Relaxed surfaces of KLi5Nb6O12 (P63/mmc)

Miller indices refer to the conventional cell with roughly a = 2.9 Å, c = 65.1 Å. A slab's termination, or an adsorbate's site, needn't be the most stable one. Unless it was free, the lattice is the bulk crystal's, which may come from another functional.

A (10-13) slab (10 K, 50 Li, 60 Nb and 120 O atoms), relaxed in r2SCAN with the first 155 atoms held:
240
Lattice="2.921 0 0 1.4605 65.5284 0 0 0 32.1768" pbc="T T F"
O 1.461 0.593 12.049
Nb 1.461 45.159 12.152
Li 2.921 9.759 12.269
Nb 2.921 24.175 12.252
Li 1.461 32.032 12.319
O 1.461 60.851 12.284
O 1.461 3.213 12.355
Nb 2.921 39.889 12.387
Li 2.921 54.304 12.369
Nb 1.461 18.904 12.487
O 1.461 63.47 12.589
O 2.921 28.038 12.703
Nb 1.461 7.076 12.805
O 2.921 43.752 12.837
K 2.921 15.576 12.948
O 1.461 22.768 12.937
Li 1.461 37.205 12.923
Nb 1.461 51.62 12.905
Nb 2.921 1.805 13.04
O 2.921 30.657 13.008
Li 2.921 59.477 12.973
O 2.921 46.357 13.141
O 1.461 25.387 13.243
O 1.461 10.939 13.256
O 1.461 55.483 13.356
O 2.921 5.668 13.49
Nb 2.921 34.52 13.459
Li 1.461 42.377 13.526
O 1.461 13.544 13.56
Li 2.921 21.393 13.626
O 2.921 50.226 13.592
Li 2.921 64.649 13.576
Nb 1.461 29.25 13.693
O 1.461 58.102 13.661
O 2.921 8.288 13.796
O 2.921 38.383 13.909
O 2.921 52.832 13.896
O 1.461 17.413 14.011
O 1.461 33.113 14.143
Nb 1.461 61.965 14.112
Li 1.461 4.294 14.179
Nb 2.921 12.151 14.246
Li 2.921 26.566 14.229
O 2.921 41.003 14.214
K 1.461 48.194 14.204
O 1.461 20.019 14.315
Nb 2.921 56.695 14.346
O 1.461 35.733 14.449
O 2.921 0.3 14.562
Nb 2.921 44.866 14.665
Li 1.461 9.466 14.782
Nb 1.461 23.882 14.765
Li 2.921 31.739 14.832
O 2.921 60.558 14.797
O 2.921 2.92 14.868
Nb 1.461 39.596 14.899
Li 1.461 54.011 14.882
Nb 2.921 18.611 14.999
O 2.921 63.177 15.102
O 1.461 27.745 15.215
Nb 2.921 6.783 15.318
O 1.461 43.459 15.35
O 2.921 22.475 15.45
Li 2.921 36.912 15.435
Nb 2.921 51.327 15.418
K 1.461 15.283 15.46
O 1.461 30.364 15.521
Li 1.461 59.184 15.485
Nb 1.461 1.512 15.552
O 1.461 46.064 15.653
O 2.921 10.646 15.768
O 2.921 25.094 15.755
O 2.921 55.19 15.869
O 1.461 5.375 16.003
Nb 1.461 34.228 15.971
Li 2.921 42.084 16.038
O 2.921 13.251 16.072
Li 1.461 21.1 16.138
O 1.461 49.933 16.105
Li 1.461 64.356 16.088
Nb 2.921 28.957 16.206
O 2.921 57.809 16.174
O 1.461 7.995 16.308
O 1.461 38.091 16.422
O 1.461 52.539 16.408
O 2.921 17.12 16.523
Nb 2.921 61.672 16.624
Li 2.921 4.001 16.692
Li 1.461 26.273 16.742
O 2.921 32.82 16.656
O 1.461 40.71 16.727
K 2.921 47.901 16.717
Nb 1.461 11.858 16.759
O 2.921 19.726 16.827
Nb 1.461 56.402 16.859
O 2.921 35.44 16.961
O 1.461 0.007 17.075
Nb 1.461 44.573 17.178
Li 2.921 9.174 17.295
Nb 2.921 23.589 17.278
Li 1.461 31.446 17.345
O 1.461 60.265 17.309
O 1.461 2.627 17.38
Nb 2.921 39.303 17.412
Li 2.921 53.718 17.395
Nb 1.461 18.318 17.512
O 1.461 62.885 17.615
O 2.921 27.452 17.728
Nb 1.461 6.49 17.831
Li 1.461 36.619 17.948
O 2.921 43.166 17.862
Nb 1.461 51.034 17.931
K 2.921 14.99 17.973
O 1.461 22.182 17.962
O 2.921 30.072 18.033
Li 2.921 58.891 17.998
Nb 2.921 1.219 18.065
O 2.921 45.771 18.166
O 1.461 10.353 18.281
O 1.461 24.801 18.268
O 1.461 54.897 18.381
O 2.921 5.082 18.515
Nb 2.921 33.935 18.484
O 1.461 12.958 18.585
Li 1.461 41.791 18.551
O 2.921 49.64 18.617
Li 2.921 64.064 18.601
Li 2.921 20.807 18.651
Nb 1.461 28.664 18.718
O 1.461 57.516 18.687
O 2.921 7.702 18.821
O 2.921 37.798 18.934
O 2.921 52.246 18.921
O 1.461 16.827 19.036
Nb 1.461 61.379 19.137
Li 1.461 3.708 19.204
O 1.461 32.527 19.169
O 2.921 40.417 19.24
K 1.461 47.608 19.229
Nb 2.921 11.565 19.271
O 1.461 19.433 19.34
Li 2.921 25.98 19.254
Nb 2.921 56.109 19.371
O 1.461 35.147 19.474
O 1.461 65.243 19.587
Nb 2.921 44.28 19.69
Li 1.461 8.881 19.807
Nb 1.461 23.296 19.79
O 2.921 59.972 19.822
O 2.921 2.334 19.893
Li 2.921 31.153 19.857
Nb 1.461 39.01 19.925
Li 1.461 53.425 19.907
Nb 2.921 18.025 20.025
O 2.921 62.592 20.127
Nb 1.461 7.674 7.911
O 2.921 6.277 8.487
O 2.921 8.898 8.808
Li 1.461 4.783 9.309
O 2.921 0.954 9.749
Nb 2.921 45.237 9.693
Nb 1.461 24.436 9.849
O 2.921 3.521 9.932
Li 1.461 10.116 9.957
K 1.461 15.947 10.135
Nb 2.921 7.376 10.314
O 2.921 23.04 10.445
O 1.461 43.925 10.39
O 1.461 46.522 10.44
Nb 1.461 2.117 10.494
Nb 2.921 52.032 10.47
O 2.921 25.667 10.732
O 2.921 11.256 10.834
O 1.461 5.987 10.987
O 1.461 50.628 10.956
O 2.921 13.869 11.061
Nb 1.461 34.815 11.053
K 2.921 48.523 11.122
Li 1.461 65.177 11.09
Li 2.921 42.519 11.206
O 1.461 8.575 11.299
Li 1.461 21.595 11.296
O 1.461 53.195 11.417
O 2.921 17.718 11.537
O 2.921 33.4 11.621
O 1.461 38.763 11.633
Li 2.921 4.529 11.67
Nb 1.461 12.494 11.701
Nb 2.921 62.231 11.679
O 1.461 41.292 11.831
O 2.921 20.303 11.916
Li 1.461 26.935 11.855
O 2.921 35.993 11.975
O 1.461 27.173 20.223
O 1.461 42.886 20.259
O 2.921 21.918 20.362
Li 2.921 36.33 20.389
Nb 1.461 0.954 20.497
O 1.461 29.773 20.526
Nb 2.921 50.69 20.476
Li 1.461 58.656 20.506
O 1.461 45.469 20.64
O 2.921 24.516 20.672
O 2.921 9.99 20.759
Li 2.921 41.582 20.884
O 2.921 54.61 20.878
Li 1.461 20.625 20.979
Nb 1.461 33.623 20.994
K 1.461 14.661 21.064
O 1.461 49.317 21.115
Li 1.461 63.536 21.086
O 2.921 12.557 21.22
Nb 2.921 28.373 21.211
O 2.921 57.198 21.189
O 1.461 51.929 21.343
O 1.461 37.499 21.463
Li 1.461 25.639 21.591
O 2.921 32.247 21.577
Nb 1.461 11.153 21.707
O 2.921 16.667 21.73
O 1.461 40.175 21.73
Nb 2.921 61.068 21.683
O 2.921 19.277 21.781
O 2.921 34.859 21.881
Nb 1.461 55.809 21.863
K 2.921 47.226 22.042
Li 1.461 30.912 22.224
Li 2.921 53.066 22.218
O 1.461 59.664 22.245
Nb 2.921 38.791 22.362
O 1.461 62.231 22.428
Nb 1.461 17.953 22.483
Li 1.461 35.925 22.572
O 2.921 26.859 22.709
Li 2.921 58.402 22.867
O 2.921 29.506 23.018
O 1.461 54.289 23.37
Nb 1.461 28.093 23.608
O 1.461 56.909 23.69
Nb 2.921 55.511 24.267
